Relaxed crystal structures

Ni3B2 (P4/mbm), relaxed in r2SCAN:
{"group": "P4/mbm", "cell": {"a": 5.358, "c": 2.892}, "sites": [["Ni", "2a", 0, 0, 0], ["Ni", "4h", 0.1672, 0.6672, 0.5], ["B", "4g", 0.3781, 0.8781, 0]]}

Zr3B2 (P4/mbm), relaxed in r2SCAN:
{"group": "P4/mbm", "cell": {"a": 6.537, "c": 3.562}, "sites": [["Zr", "2a", 0, 0, 0], ["Zr", "4h", 0.1777, 0.6777, 0.5], ["B", "4g", 0.4042, 0.9042, 0]]}

MgNb2B2 (P4/mbm), relaxed in r2SCAN:
{"group": "P4/mbm", "cell": {"a": 6.078, "c": 3.385}, "sites": [["Mg", "2a", 0, 0, 0], ["Nb", "4h", 0.1708, 0.6708, 0.5], ["B", "4g", 0.3972, 0.8972, 0]]}

Co3B2 (P4/mbm), relaxed in r2SCAN:
{"group": "P4/mbm", "cell": {"a": 5.558, "c": 2.698}, "sites": [["Co", "2a", 0, 0, 0], ["Co", "4h", 0.1647, 0.6647, 0.5], ["B", "4g", 0.3785, 0.8785, 0]]}

LiNi2B2 (P4/mbm), relaxed in PBEsol:
{"group": "P4/mbm", "cell": {"a": 5.845, "c": 2.4}, "sites": [["Li", "2a", 0, 0, 0], ["Ni", "4h", 0.1844, 0.6844, 0.5], ["B", "4g", 0.3906, 0.8906, 0]]}

Mg2NiB2 (P4/mbm), relaxed in r2SCAN:
{"group": "P4/mbm", "cell": {"a": 5.571, "c": 3.6}, "sites": [["Ni", "2a", 0, 0, 0], ["Mg", "4h", 0.1849, 0.6849, 0.5], ["B", "4g", 0.3953, 0.8953, 0]]}

Li2NiB2 (P4/mbm), relaxed in PBEsol:
{"group": "P4/mbm", "cell": {"a": 5.102, "c": 3.656}, "sites": [["Ni", "2a", 0, 0, 0], ["Li", "4h", 0.1798, 0.6798, 0.5], ["B", "4g", 0.3853, 0.8853, 0]]}

Zr2VB2 (P4/mbm), relaxed in r2SCAN:
{"group": "P4/mbm", "cell": {"a": 6.3, "c": 3.47}, "sites": [["V", "2a", 0, 0, 0], ["Zr", "4h", 0.1812, 0.6812, 0.5], ["B", "4g", 0.3977, 0.8977, 0]]}

Sc2MnB2 (P4/mbm), relaxed in r2SCAN:
{"group": "P4/mbm", "cell": {"a": 6.076, "c": 3.602}, "sites": [["Mn", "2a", 0, 0, 0], ["Sc", "4h", 0.179, 0.679, 0.5], ["B", "4g", 0.3968, 0.8968, 0]]}

Zr2CrB2 (P4/mbm), relaxed in r2SCAN:
{"group": "P4/mbm", "cell": {"a": 6.205, "c": 3.461}, "sites": [["Cr", "2a", 0, 0, 0], ["Zr", "4h", 0.1808, 0.6808, 0.5], ["B", "4g", 0.3949, 0.8949, 0]]}

Zr2TiB2 (P4/mbm), relaxed in r2SCAN:
{"group": "P4/mbm", "cell": {"a": 6.385, "c": 3.501}, "sites": [["Ti", "2a", 0, 0, 0], ["Zr", "4h", 0.1813, 0.6813, 0.5], ["B", "4g", 0.4014, 0.9014, 0]]}

ScHf2B2 (P4/mbm), relaxed in r2SCAN:
{"group": "P4/mbm", "cell": {"a": 6.417, "c": 3.518}, "sites": [["Sc", "2a", 0, 0, 0], ["Hf", "4h", 0.177, 0.677, 0.5], ["B", "4g", 0.4009, 0.9009, 0]]}

CuAl2B2 (P4/mbm), relaxed in PBEsol:
{"group": "P4/mbm", "cell": {"a": 5.61, "c": 3.229}, "sites": [["Cu", "2a", 0, 0, 0], ["Al", "4h", 0.185, 0.685, 0.5], ["B", "4g", 0.3935, 0.8935, 0]]}

FeAl2B2 (P4/mbm), relaxed in PBEsol:
{"group": "P4/mbm", "cell": {"a": 5.49, "c": 3.133}, "sites": [["Fe", "2a", 0, 0, 0], ["Al", "4h", 0.1846, 0.6846, 0.5], ["B", "4g", 0.3899, 0.8899, 0]]}
